Relaxed point defects in Ag2Ga2SeS3 (C2)

Each is one defect in a periodic cell, named by the atoms that it adds and removes. Nearby atoms may have rearranged, and its site needn't be the most stable one. Unless it was free, the lattice is the bulk crystal's, which may come from another functional.

One Ag vacancy (Ag15Ga16S24Se8), relaxed in r2SCAN:
63
Lattice="-5.5389 0 10.3587 -17.5357 0 10.453 13.8473 -11.5298 -25.8966" pbc="T T T"
S 9.687 -9.961 -18.15
Ga 7.854 -8.758 -17.491
S 6.135 -10.2 -17.003
Ag -1.727 -11.526 -16.131
Se 2.301 -10.312 -15.495
Ag 6.363 -11.476 -14.764
S -1.51 -10.177 -13.961
Ga 5.131 -8.774 -12.32
S 3.365 -10.184 -11.833
Ag 1.511 -8.662 -10.989
Se 5.521 -7.426 -10.352
Se -0.473 -10.313 -10.321
Ag 3.556 -5.761 -9.684
Ag -2.501 -8.707 -9.604
S -4.349 -10.25 -8.861
S 1.711 -7.305 -8.82
Ga -5.97 -8.771 -8.307
Ga 0 -5.85 -8.335
S 4.148 -4.188 -7.79
S -1.848 -7.075 -7.729
S -5.416 -7.298 -6.615
S 0.601 -4.403 -6.645
Ag -1.256 -8.653 -5.815
Se -9.212 -7.442 -5.076
Ag 0.81 -5.776 -4.496
Ag -5.207 -8.641 -4.449
S -1.041 -7.31 -3.644
Ga -2.766 -5.864 -3.181
Ga -8.812 -8.782 -3.099
S 1.391 -4.173 -2.604
S -4.608 -7.071 -2.533
S -10.57 -10.005 -2.364
Ga -0.454 -2.967 -1.969
Ga -6.465 -5.864 -1.91
S -2.184 -4.409 -1.495
S -8.172 -7.314 -1.424
Ag -10.035 -5.778 -0.607
Ag -4.026 -2.852 -0.634
Se -0.015 -1.664 -0.001
Se -5.99 -4.54 0.053
Ag -7.978 -2.877 0.731
S -3.819 -1.535 1.543
S -9.822 -4.428 1.568
S -7.399 -1.3 2.64
Ga -9.229 -5.861 3.266
Ga -3.2 -2.942 3.274
Ag -6.804 -2.875 4.548
Ag -12.795 -5.731 4.593
Se -8.797 -4.533 5.229
Ag -10.792 -2.799 5.835
Ag -4.603 -0.096 5.826
S -6.565 -1.515 6.7
S -12.579 -4.411 6.767
Ga -14.315 -2.939 7.188
Ga -8.311 -0.093 7.181
S -10.162 -1.296 7.809
Ga -12.027 -0.061 8.402
S -13.715 -1.541 8.925
Ga -17.062 -2.961 12.436
Ga -11.083 -0.095 12.373
Ga -14.828 -0.131 13.623
S -16.605 -1.464 14.075
Se -20.08 -1.593 15.589
